Relaxed structures from a DFT study of an O vacancy in amorphous InGaZnO4 (cooled at 270 K/ps)

They can include metastable forms and reference structures, such as a clean host or a free molecule. Learned potentials proposed many of the starting structures, and made any amorphous part.

A periodic cell (Ga24In24O95Zn24, charge +2), relaxed in r2SCAN:
167
Lattice="12.9061 0 0 0 12.9061 0 0 0 12.9061" pbc="T T T"
O 3.511 10.045 0.018
Zn 2.871 3.1 0.092
In 4.16 12.247 0.118
O 2.55 7.209 0.186
O 1.9 12.281 0.338
Zn 5.577 3.012 0.41
Zn 6.469 7.346 0.411
O 4.231 1.549 0.604
O 6.19 12.084 0.659
O 10.034 4.219 0.837
Ga 10.672 10.394 0.794
O 11.377 12.073 0.756
O 12.122 6.087 1.047
O 7.385 2.718 1.104
In 1.255 5.921 1.147
Zn 10.405 2.348 1.253
O 8.919 10.484 1.334
In 8.008 4.692 1.53
O 11.573 8.983 1.484
Zn 0.946 2.219 1.64
O 5.093 7.395 1.747
In 3.267 8.472 1.689
O 1.911 4.037 1.831
O 1.513 9.975 1.762
O 9.647 0.86 2.296
O 4.001 12.192 2.331
Ga 11.341 0.12 2.395
Zn 7.787 1.309 2.447
O 12.098 1.909 2.364
Zn 10.987 5.295 2.362
O 8.309 7.554 2.382
Ga 4.238 1.256 2.473
Ga 8.314 9.359 2.646
Zn 6.006 11.852 2.648
In 1.874 12.014 2.568
O 2.273 1.286 2.803
O 1.592 7.343 2.824
In 0.146 8.857 2.972
O 6.606 10.042 2.989
O 4.413 3.069 3.075
O 12.614 11.904 3.143
O 6.002 0.828 3.23
O 6.638 5.191 3.226
O 9.239 4.977 3.316
Ga 5.213 6.439 3.285
Ga 2.973 4.189 3.37
O 3.788 8.853 3.749
O 12.219 4.801 3.787
Ga 7.932 6.566 3.907
O 11.664 7.572 3.946
Zn 6.035 3.451 4.022
O 3.662 5.796 3.998
O 9.548 9.903 4.015
O 7.833 2.462 4.12
Ga 5.543 9.159 4.215
O 6.263 7.468 4.469
In 12.435 2.967 4.635
Zn 2.155 1.509 4.745
Ga 9.099 3.664 4.701
O 2.036 12.053 4.651
O 1.932 3.569 4.766
O 7.607 12.207 4.771
Ga 12.386 6.2 4.95
In 2.52 7.654 4.934
Ga 10.344 8.461 4.856
O 0.871 9.156 5.048
Ga 9.266 11.442 5.109
O 9.092 7.183 5.185
In 12.788 12.227 5.195
Ga 6.983 1.101 5.262
O 10.668 12.562 5.279
O 0.332 1.295 5.413
O 10.528 2.826 5.421
O 1.157 6.237 5.725
O 5.334 10.27 5.676
O 5.904 2.695 5.842
In 3.656 12.075 5.873
O 8.349 4.714 6.026
O 5.549 0.09 6.183
Ga 1.737 4.591 6.35
Ga 6.743 11.386 6.333
O 11.139 9.051 6.434
Zn 10.355 1.21 6.535
O 11.334 6.083 6.487
O 2.819 1.224 6.568
Ga 0.064 9.588 6.637
O 8.539 10.65 6.642
O 8.295 1.04 6.75
Ga 9.464 6.027 6.691
O 0.248 3.593 6.843
Zn 4.62 1.805 6.951
Zn 6.689 4.069 6.976
O 3.278 7.946 7.022
O 12.864 11.354 7.05
O 5.8 5.705 7.172
O 3.146 11.105 7.53
O 3.097 4.592 7.553
In 4.572 9.593 7.737
In 1.046 1.738 7.753
O 8.81 7.386 7.789
O 11.879 1.212 7.874
Zn 11.832 4.485 7.903
Zn 7.004 6.9 7.924
In 9.6 9.367 7.907
Zn 11.977 7.275 8.015
O 6.134 10.981 8.043
In 4.172 6.351 8.251
O 0.405 8.815 8.309
O 9.995 4.984 8.448
Ga 7.901 1.392 8.482
O 7.305 3.212 8.649
O 5.622 8.065 8.726
O 4.462 2.179 8.822
O 0.002 5.798 8.773
Zn 2.227 8.462 8.774
In 12.196 12.356 8.846
Ga 3.376 3.623 9.142
O 9.555 1.915 9.19
Ga 9.005 3.692 9.235
O 1.307 0.022 9.341
O 10.793 8.166 9.313
O 10.91 10.792 9.319
Zn 2.838 11.66 9.37
O 1.697 2.946 9.504
O 6.975 0.237 9.6
O 8.278 9.844 9.592
Ga 6.914 11.267 9.625
O 3.322 9.768 9.687
Zn 9.543 6.672 9.773
O 2.718 6.867 9.824
O 7.534 6.348 9.924
O 4.555 4.873 9.991
In 12.371 9.399 10.263
In 5.234 1.169 10.414
Zn 10.95 1.931 10.535
In 0.82 6.248 10.517
In 6.795 8.268 10.534
Ga 9.661 10.434 10.68
O 11.886 0.266 10.873
In 6.586 4.725 10.915
O 11.669 3.678 10.965
O 6.027 10.432 10.992
O 3.793 12.712 10.954
Zn 0.668 3.369 11.137
O 8.748 3.987 11.055
Zn 4.224 9.298 11.278
O 0.756 10.763 11.291
O 6.334 2.596 11.435
In 1.035 0.192 11.481
O 0.097 7.883 11.51
O 10.285 6.337 11.563
O 8.826 11.771 11.566
In 3.681 6.045 11.736
O 5.117 7.585 11.666
Ga 10.349 4.559 11.926
O 1.571 4.954 11.934
O 10.733 9.615 11.933
Zn 8.116 2.283 12.129
Zn 10.359 12.81 12.2
O 9.903 1.745 12.332
O 7.643 8.631 12.423
O 1.243 2.074 12.536
In 7.37 10.67 12.746
O 4.281 4.326 12.785
In 11.344 7.61 12.776
Ga 1.663 10.436 12.839
O 6.973 5.495 12.873

A periodic cell (Ga24In24O95Zn24, charge +2), relaxed in HSE06:
167
Lattice="12.9061 0 0 0 12.9061 0 0 0 12.9061" pbc="T T T"
O 3.502 10.038 0.029
Zn 2.882 3.072 0.098
In 4.158 12.252 0.118
O 2.558 7.197 0.2
O 1.902 12.284 0.335
Zn 5.574 3.025 0.395
Zn 6.462 7.328 0.405
O 4.246 1.546 0.608
O 6.172 12.029 0.656
O 11.362 12.017 0.706
O 10.024 4.206 0.805
Ga 10.658 10.345 0.775
O 7.382 2.72 1.098
In 1.27 5.914 1.15
O 12.144 6.068 1.06
Zn 10.402 2.315 1.174
O 8.914 10.444 1.326
In 8.016 4.677 1.526
O 11.599 8.963 1.465
Zn 0.949 2.225 1.637
In 3.269 8.463 1.698
O 1.91 4.042 1.845
O 5.091 7.398 1.751
O 1.521 9.992 1.783
O 12.076 1.85 2.144
O 9.639 0.821 2.248
Ga 11.352 0.11 2.304
O 3.985 12.2 2.32
Zn 7.799 1.306 2.445
Zn 11.007 5.231 2.351
O 8.306 7.558 2.393
Ga 4.24 1.254 2.471
Zn 5.98 11.835 2.639
In 1.868 12.031 2.579
Ga 8.302 9.357 2.661
O 2.28 1.29 2.799
O 1.599 7.351 2.817
In 0.162 8.856 2.964
O 6.604 10.038 3.026
O 4.405 3.061 3.086
O 12.601 11.926 3.135
O 6.005 0.819 3.223
O 6.646 5.19 3.216
O 9.242 4.943 3.297
Ga 5.22 6.437 3.282
Ga 2.975 4.189 3.378
O 12.204 4.808 3.837
O 3.8 8.831 3.756
Ga 7.936 6.561 3.901
Zn 6.035 3.442 4.01
O 3.669 5.797 3.986
O 11.684 7.611 3.961
O 9.533 9.908 4.028
O 7.83 2.449 4.125
Ga 5.548 9.143 4.243
O 6.27 7.453 4.47
Zn 2.117 1.531 4.74
Ga 9.081 3.66 4.703
O 2.015 12.082 4.657
In 12.428 3.078 4.847
O 1.955 3.592 4.799
O 7.584 12.198 4.796
In 2.525 7.671 4.943
Ga 10.344 8.473 4.857
Ga 12.397 6.242 4.956
O 0.88 9.149 5.053
Ga 9.239 11.435 5.134
O 9.124 7.164 5.158
In 12.743 12.266 5.179
Ga 6.953 1.09 5.253
O 0.288 1.321 5.324
O 10.64 12.537 5.359
O 10.493 2.843 5.478
O 1.173 6.245 5.719
O 5.337 10.232 5.711
O 5.894 2.692 5.837
In 3.595 12.097 5.91
O 8.343 4.732 6.013
O 5.493 0.082 6.154
Ga 6.715 11.382 6.338
Ga 1.773 4.619 6.367
O 11.14 9.063 6.436
O 11.35 6.096 6.493
O 2.776 1.241 6.587
Zn 10.331 1.205 6.561
Ga 0.065 9.607 6.63
O 8.512 10.625 6.648
O 8.256 1.017 6.746
Ga 9.477 6.028 6.679
Zn 4.602 1.801 6.942
O 0.282 3.615 6.891
Zn 6.681 4.075 6.962
O 3.29 7.96 7.033
O 12.879 11.372 7.02
O 5.803 5.708 7.211
O 3.111 4.627 7.58
O 3.155 11.117 7.562
In 1.086 1.745 7.834
O 8.815 7.388 7.76
In 4.579 9.614 7.756
O 11.943 1.202 7.864
Zn 11.85 4.524 7.949
Zn 7.009 6.921 7.928
In 9.591 9.359 7.894
Zn 11.975 7.306 8.021
O 6.12 11.026 8.058
In 4.187 6.379 8.266
O 0.402 8.845 8.313
O 9.992 4.995 8.44
Ga 7.901 1.394 8.471
O 7.312 3.205 8.63
O 5.629 8.086 8.727
O 4.464 2.185 8.818
O 0.001 5.842 8.802
Zn 2.23 8.476 8.763
In 12.222 12.345 8.831
O 9.58 1.931 9.11
Ga 3.408 3.645 9.15
Ga 9.004 3.695 9.203
O 10.775 8.186 9.312
O 10.937 10.796 9.329
O 1.311 0.017 9.394
Zn 2.869 11.672 9.414
O 1.728 2.972 9.508
O 7.005 0.245 9.614
O 8.284 9.841 9.57
Ga 6.933 11.269 9.63
O 3.327 9.768 9.695
Zn 9.547 6.679 9.779
O 2.735 6.879 9.828
O 7.541 6.372 9.933
O 4.574 4.887 10.008
In 12.366 9.4 10.274
In 5.263 1.18 10.392
Zn 10.926 1.919 10.511
In 0.855 6.272 10.522
In 6.783 8.275 10.538
Ga 9.668 10.396 10.662
O 11.863 0.255 10.851
In 6.602 4.749 10.912
O 11.666 3.657 10.951
O 8.749 3.989 11.021
O 6.048 10.408 10.979
O 3.884 12.699 10.956
Zn 0.673 3.375 11.148
Zn 4.222 9.295 11.29
O 0.736 10.752 11.326
O 6.319 2.626 11.414
In 0.964 0.17 11.519
O 0.095 7.883 11.499
O 8.815 11.72 11.548
O 10.307 6.327 11.565
O 5.114 7.573 11.659
In 3.686 6.041 11.751
Ga 10.349 4.549 11.901
O 1.564 4.969 11.926
O 10.718 9.57 11.922
Zn 8.092 2.301 12.12
Zn 10.331 12.782 12.176
O 9.861 1.713 12.27
O 7.625 8.62 12.417
O 1.262 2.062 12.508
In 7.371 10.648 12.74
O 4.261 4.331 12.795
In 11.374 7.579 12.778
O 6.976 5.472 12.876
Ga 1.666 10.441 12.86

A periodic cell (Ga24In24O95Zn24), relaxed in r2SCAN:
167
Lattice="12.9061 0 0 0 12.9061 0 0 0 12.9061" pbc="T T T"
O 6.847 5.504 0
Zn 2.844 3.007 0.068
O 2.101 12.367 0.078
O 2.583 7.285 0.195
Zn 6.272 7.344 0.316
Zn 5.551 3.246 0.419
O 4.277 1.635 0.576
O 6.3 12.144 0.666
O 10.036 4.325 0.849
Ga 10.664 10.439 0.778
O 11.214 12.169 0.856
In 1.276 5.974 1.07
O 12.147 6.156 1.088
O 7.346 2.883 1.172
Zn 10.427 2.425 1.285
O 8.902 10.42 1.305
In 8.033 4.864 1.542
O 11.608 9.069 1.51
Zn 0.854 2.255 1.624
In 3.268 8.556 1.69
O 1.568 10.065 1.672
O 1.827 4.068 1.807
O 5.076 7.481 1.793
O 4.032 12.264 2.184
O 9.569 1.013 2.316
Ga 4.238 1.296 2.43
Zn 7.71 1.409 2.417
Zn 10.992 5.367 2.39
O 8.302 7.447 2.413
In 1.928 12.097 2.41
O 12.055 1.927 2.49
Ga 11.157 0.081 2.605
Ga 8.268 9.263 2.563
Zn 5.983 11.851 2.59
O 2.254 1.341 2.736
O 1.601 7.458 2.823
O 4.424 3.114 2.987
In 0.158 8.969 2.979
O 6.614 10.058 2.996
O 12.715 11.918 3.007
O 6.621 5.246 3.244
O 5.978 0.815 3.277
Ga 2.952 4.19 3.299
Ga 5.193 6.48 3.298
O 9.252 4.968 3.358
O 12.188 4.808 3.822
O 3.781 8.941 3.769
O 3.63 5.802 3.945
O 11.704 7.576 3.94
Zn 6.013 3.532 3.994
Ga 7.909 6.549 3.999
O 9.465 9.781 3.961
O 7.784 2.503 4.109
Ga 5.548 9.194 4.228
In 12.453 2.934 4.541
O 6.24 7.5 4.499
O 2.115 12.172 4.525
O 10.591 12.457 4.613
Zn 2.044 1.444 4.735
O 1.947 3.517 4.703
Ga 9.063 3.657 4.722
Ga 10.347 8.411 4.838
In 2.477 7.718 4.901
Ga 12.388 6.207 4.984
In 12.863 12.141 5.047
O 7.617 12.244 4.95
O 0.823 9.291 5.058
Ga 9.199 11.27 5.078
Ga 6.857 1.152 5.244
O 9.118 7.137 5.227
O 0.182 1.231 5.428
O 10.542 2.829 5.505
O 1.182 6.236 5.687
O 5.342 10.293 5.698
O 5.775 2.779 5.774
In 3.667 12.051 5.834
Zn 9.998 0.979 5.906
O 8.289 4.72 6.003
O 5.484 0.116 6.212
Ga 1.737 4.565 6.271
O 11.084 9.246 6.317
Ga 6.719 11.38 6.449
O 11.358 6.118 6.503
O 2.728 1.171 6.575
O 8.142 1.489 6.632
O 8.44 10.46 6.607
Ga 9.507 5.927 6.724
Ga 12.884 9.674 6.679
Zn 4.494 1.878 6.834
O 0.284 3.58 6.789
O 3.256 7.882 6.948
Zn 6.684 3.995 7.025
O 12.727 11.505 6.96
O 5.836 5.7 7.11
O 2.92 10.858 7.233
Zn 11.39 3.373 7.526
O 3.067 4.578 7.51
O 10.033 12.739 7.527
In 4.504 9.554 7.684
O 8.872 7.265 7.823
In 1.162 1.766 7.918
Zn 7.037 6.878 7.926
In 9.675 9.274 7.902
O 5.974 11.009 8.138
O 10.079 4.644 8.218
In 4.204 6.323 8.168
Ga 8.625 0.758 8.264
Zn 11.876 6.403 8.34
O 0.607 9.3 8.368
O 12.05 1.778 8.469
O 5.591 8.049 8.641
O 4.388 2.234 8.696
Zn 2.178 8.309 8.682
In 11.793 12.549 8.655
O 7.075 3.561 8.922
Zn 2.082 11.206 8.919
Ga 3.384 3.688 9.148
O 11.029 7.984 9.139
O 7.201 0.237 9.306
Ga 8.882 3.7 9.253
O 10.913 10.702 9.319
O 1.126 12.826 9.274
O 9.438 1.968 9.386
O 1.771 2.971 9.614
O 3.257 9.756 9.58
O 2.635 6.748 9.679
O 8.582 9.235 9.758
Ga 6.005 11.766 9.793
In 5.925 1.774 9.913
O 4.549 4.906 9.976
O 7.529 6.49 9.952
Zn 9.424 7.127 9.987
In 0.602 6.154 10.219
In 12.387 9.366 10.196
Zn 11.059 2.055 10.48
In 6.727 8.386 10.479
Ga 9.643 10.407 10.667
O 4.893 0.013 10.761
O 11.704 0.224 10.845
In 6.623 4.875 10.862
O 5.997 10.367 10.966
O 11.707 3.783 11.068
O 8.813 4.16 11.062
Zn 0.689 3.438 11.201
Zn 4.142 9.274 11.197
O 0.757 10.768 11.281
In 0.803 0.118 11.42
O 0.185 7.866 11.434
O 5.025 7.552 11.548
O 6.426 2.836 11.554
In 3.526 6.056 11.635
O 8.822 11.739 11.552
O 10.254 6.507 11.651
O 1.478 5.12 11.844
Ga 10.379 4.711 11.935
O 10.781 9.648 11.945
Zn 8.202 2.519 12.237
Zn 10.233 12.893 12.233
O 9.946 1.853 12.371
O 1.155 2.051 12.538
O 7.487 8.629 12.476
Ga 1.808 10.493 12.74
In 7.368 10.668 12.704
O 4.102 4.385 12.793
In 11.5 7.702 12.774
In 4.364 12.462 12.81
O 3.622 10.096 12.86

A periodic cell (Ga24In24O95Zn24), relaxed in HSE06:
167
Lattice="12.9061 0 0 0 12.9061 0 0 0 12.9061" pbc="T T T"
Zn 2.855 2.998 0.064
O 2.12 12.368 0.057
O 2.594 7.252 0.209
Zn 6.264 7.33 0.303
Zn 5.556 3.246 0.393
O 4.289 1.635 0.577
O 6.271 12.098 0.646
O 10.031 4.327 0.843
Ga 10.65 10.414 0.785
O 11.188 12.143 0.878
In 1.281 5.957 1.059
O 12.164 6.163 1.089
O 7.35 2.884 1.164
Zn 10.427 2.421 1.273
O 8.888 10.391 1.304
In 8.028 4.854 1.54
O 11.625 9.062 1.505
Zn 0.863 2.248 1.62
In 3.263 8.543 1.686
O 1.563 10.081 1.689
O 1.836 4.07 1.804
O 5.076 7.489 1.789
O 4.02 12.269 2.174
O 9.575 1.021 2.327
Ga 4.242 1.293 2.427
Zn 7.714 1.421 2.427
Zn 10.994 5.362 2.381
O 8.296 7.453 2.417
In 1.934 12.095 2.433
O 12.054 1.943 2.471
Ga 11.158 0.089 2.603
Ga 8.253 9.263 2.58
Zn 5.963 11.839 2.572
O 2.26 1.333 2.733
O 1.607 7.461 2.816
O 4.417 3.102 2.997
In 0.165 8.947 2.975
O 6.607 10.058 3.021
O 12.723 11.965 3.016
O 6.618 5.245 3.239
O 5.981 0.805 3.264
Ga 2.955 4.188 3.298
O 9.24 4.953 3.344
Ga 5.194 6.483 3.287
O 12.171 4.81 3.834
O 3.783 8.916 3.768
O 3.636 5.798 3.925
Zn 6.003 3.53 4.001
Ga 7.905 6.548 3.989
O 11.707 7.584 3.952
O 9.45 9.773 3.976
O 7.773 2.498 4.121
Ga 5.541 9.184 4.239
In 12.421 2.936 4.522
O 6.241 7.493 4.49
O 2.113 12.18 4.539
O 10.579 12.444 4.621
Zn 2.028 1.464 4.738
O 1.949 3.525 4.7
Ga 9.052 3.658 4.722
Ga 10.342 8.405 4.844
In 2.472 7.722 4.901
Ga 12.387 6.21 4.988
O 7.614 12.242 4.976
In 12.853 12.163 5.048
O 0.815 9.277 5.055
Ga 9.193 11.261 5.09
O 9.125 7.117 5.211
Ga 6.849 1.149 5.253
O 0.165 1.248 5.382
O 10.529 2.821 5.489
O 1.188 6.231 5.67
O 5.346 10.273 5.713
O 5.774 2.775 5.784
Zn 9.982 0.97 5.908
In 3.642 12.07 5.856
O 8.299 4.715 6.011
O 5.456 0.112 6.189
Ga 1.736 4.563 6.266
O 11.074 9.241 6.323
Ga 6.714 11.368 6.446
O 11.362 6.129 6.504
O 2.708 1.184 6.59
O 8.132 1.47 6.64
O 8.443 10.459 6.622
Ga 9.514 5.925 6.724
Ga 12.873 9.675 6.671
Zn 4.49 1.868 6.841
O 0.298 3.574 6.799
O 3.267 7.893 6.942
O 12.72 11.505 6.945
Zn 6.679 4.007 7.028
O 5.832 5.709 7.13
O 2.934 10.865 7.246
Zn 11.403 3.361 7.529
O 3.062 4.599 7.511
O 10.035 12.748 7.547
In 4.512 9.564 7.686
O 8.871 7.266 7.806
In 1.174 1.784 7.949
Zn 7.035 6.893 7.933
In 9.671 9.262 7.906
O 5.959 11.041 8.133
O 10.09 4.639 8.212
In 4.202 6.339 8.163
Ga 8.626 0.763 8.274
Zn 11.876 6.426 8.343
O 0.586 9.273 8.354
O 12.071 1.757 8.456
O 5.591 8.066 8.64
O 4.408 2.256 8.698
Zn 2.187 8.328 8.664
In 11.796 12.549 8.654
O 7.088 3.572 8.924
Zn 2.113 11.228 8.933
Ga 3.397 3.708 9.138
Ga 8.891 3.708 9.248
O 11.013 7.998 9.151
O 7.206 0.249 9.325
O 10.927 10.707 9.332
O 1.138 12.831 9.289
O 9.45 1.981 9.372
O 1.794 2.981 9.614
O 3.263 9.764 9.579
O 2.647 6.765 9.675
O 8.58 9.239 9.755
Ga 6.008 11.774 9.796
In 5.925 1.775 9.914
O 4.556 4.92 9.97
O 7.529 6.503 9.96
Zn 9.422 7.142 10.013
In 0.624 6.177 10.213
In 12.394 9.37 10.188
Zn 11.037 2.044 10.512
In 6.721 8.39 10.475
Ga 9.656 10.39 10.668
O 4.896 0.019 10.763
In 6.631 4.88 10.848
O 11.719 0.226 10.851
O 6.001 10.369 10.952
O 11.707 3.765 11.09
O 8.825 4.166 11.055
Zn 0.694 3.443 11.2
Zn 4.139 9.274 11.201
O 0.748 10.767 11.3
In 0.808 0.108 11.417
O 0.191 7.881 11.424
O 6.432 2.848 11.532
O 5.022 7.547 11.535
In 3.529 6.055 11.629
O 8.833 11.713 11.561
O 10.276 6.508 11.662
O 1.48 5.13 11.827
Ga 10.386 4.715 11.934
O 10.778 9.633 11.954
Zn 8.205 2.538 12.232
Zn 10.243 12.873 12.24
O 9.931 1.83 12.372
O 1.165 2.045 12.528
O 7.467 8.629 12.459
In 7.372 10.655 12.692
O 4.102 4.38 12.765
In 11.527 7.7 12.769
Ga 1.802 10.501 12.756
In 4.358 12.477 12.806
O 6.859 5.492 12.899
O 3.595 10.061 12.868

A periodic cell (Ga24In24O95Zn24), relaxed in r2SCAN:
167
Lattice="12.9061 0 0 0 12.9061 0 0 0 12.9061" pbc="T T T"
O 4.196 4.378 0.087
Zn 2.788 3.121 0.204
O 2.497 7.241 0.188
Zn 5.552 3.06 0.354
Zn 6.461 7.398 0.387
O 4.196 1.619 0.576
Ga 10.647 10.396 0.731
O 6.283 12.182 0.652
O 10.061 4.203 0.823
O 11.35 12.064 0.872
O 12.11 6.068 1.015
O 7.357 2.756 1.081
In 1.237 5.982 1.229
Zn 10.442 2.298 1.292
O 8.908 10.472 1.306
O 11.575 9.012 1.45
In 8.004 4.716 1.47
In 3.26 8.569 1.612
O 1.567 10.09 1.562
Zn 0.803 2.186 1.714
O 5.005 7.366 1.654
O 1.766 4.03 1.841
O 9.501 0.796 2.126
O 3.989 12.178 2.122
Zn 10.988 5.235 2.347
O 8.207 7.481 2.278
Ga 4.147 1.232 2.43
Zn 7.687 1.287 2.372
O 12.005 1.698 2.406
Ga 8.236 9.289 2.515
Zn 5.941 11.835 2.602
In 1.956 11.952 2.602
Ga 11.144 12.878 2.605
O 2.179 1.177 2.711
O 1.504 7.526 2.817
O 6.532 9.995 2.853
In 0.104 9.146 2.973
O 4.271 3.022 3.086
O 6.555 5.144 3.122
O 12.708 11.602 3.14
O 5.906 0.821 3.2
Ga 5.108 6.354 3.161
O 9.176 4.973 3.271
Ga 2.809 4.101 3.43
O 3.768 8.917 3.698
O 12.207 4.856 3.8
Ga 7.852 6.525 3.836
Zn 5.943 3.435 3.926
O 3.515 5.782 3.866
O 11.677 7.713 3.918
O 7.735 2.471 4.024
O 9.373 9.773 3.961
Ga 5.554 9.1 4.141
O 6.173 7.369 4.351
Ga 9.017 3.637 4.631
O 10.597 12.458 4.552
O 1.757 3.313 4.675
O 2.063 12.219 4.708
O 7.528 12.208 4.711
Zn 2.009 1.38 4.792
In 2.472 7.681 4.846
Ga 10.253 8.402 4.831
In 12.55 3.128 4.925
Ga 12.367 6.306 4.883
Ga 9.139 11.342 4.969
O 10.52 2.752 5.122
O 9.046 7.073 5.11
O 0.873 9.292 5.05
In 12.791 12.194 5.141
Ga 6.823 1.108 5.184
O 0.105 1.239 5.728
O 5.644 9.994 5.713
O 5.79 2.758 5.763
O 1.087 6.355 5.784
Zn 10.105 1.064 5.881
O 5.45 0.056 6.133
O 8.373 4.601 6.07
O 11.021 9.214 6.325
Ga 6.669 11.432 6.344
O 11.318 6.197 6.409
In 3.265 11.927 6.432
O 8.172 1.323 6.538
Ga 12.84 9.621 6.599
O 8.485 10.71 6.602
O 2.712 1.152 6.687
Ga 9.497 5.937 6.677
Zn 4.526 1.773 6.789
O 3.285 7.954 6.925
O 0.206 3.692 6.966
Zn 6.641 4.016 6.989
O 12.871 11.412 7.05
Ga 1.278 5.156 7.185
O 5.812 5.722 7.161
In 4.622 9.568 7.538
O 10.233 12.857 7.494
O 2.966 4.816 7.745
O 8.858 7.36 7.694
In 1.137 1.856 7.886
Zn 7.047 6.926 7.875
In 9.568 9.396 7.887
Zn 11.956 7.129 7.977
O 5.988 11.05 8.082
Ga 8.694 0.705 8.193
O 0.37 8.771 8.202
In 4.265 6.42 8.315
Zn 11.798 3.94 8.517
O 10.032 4.899 8.453
O 4.467 2.354 8.62
Zn 2.207 8.447 8.556
O 12.145 1.917 8.75
O 0.194 5.693 8.688
O 5.627 8.105 8.667
In 11.896 12.609 8.698
O 7.075 3.568 8.886
Ga 3.437 3.727 9.212
Ga 8.872 3.678 9.205
O 10.877 8.07 9.222
O 1.194 0 9.303
O 7.289 0.205 9.29
O 9.436 1.962 9.326
O 10.931 10.775 9.297
O 3.337 9.881 9.388
Zn 2.194 11.341 9.43
O 1.827 2.979 9.638
O 8.422 9.585 9.627
In 5.976 1.747 9.815
Zn 9.554 6.716 9.76
O 2.762 7.062 9.808
Ga 6.078 11.732 9.753
O 7.59 6.481 9.884
O 4.565 4.957 10.097
In 12.312 9.399 10.178
Zn 11.017 1.969 10.504
In 0.939 6.338 10.508
In 6.873 8.389 10.482
Ga 9.625 10.495 10.632
O 4.918 -0.001 10.672
O 11.72 3.838 10.847
In 6.687 4.865 10.847
O 11.753 0.145 10.908
O 5.997 10.36 10.961
O 0.936 10.667 11.028
O 8.817 4.082 11.051
Zn 4.21 9.232 11.069
Zn 0.692 3.447 11.177
In 0.834 0.323 11.434
O 0.073 7.901 11.439
O 6.428 2.796 11.49
O 10.27 6.4 11.583
O 5.146 7.575 11.558
O 8.864 11.802 11.612
Ga 10.395 4.618 11.916
O 1.617 5.016 11.913
In 3.746 6.053 11.872
O 10.754 9.648 11.882
Zn 8.217 2.426 12.164
O 10.007 1.842 12.302
Zn 10.303 12.87 12.351
O 7.613 8.687 12.456
O 1.112 2.124 12.581
Ga 1.845 10.519 12.635
O 3.612 9.995 12.746
In 7.372 10.723 12.695
O 2.181 12.361 12.744
In 4.374 12.487 12.75
O 6.955 5.553 12.844
In 11.374 7.641 12.769
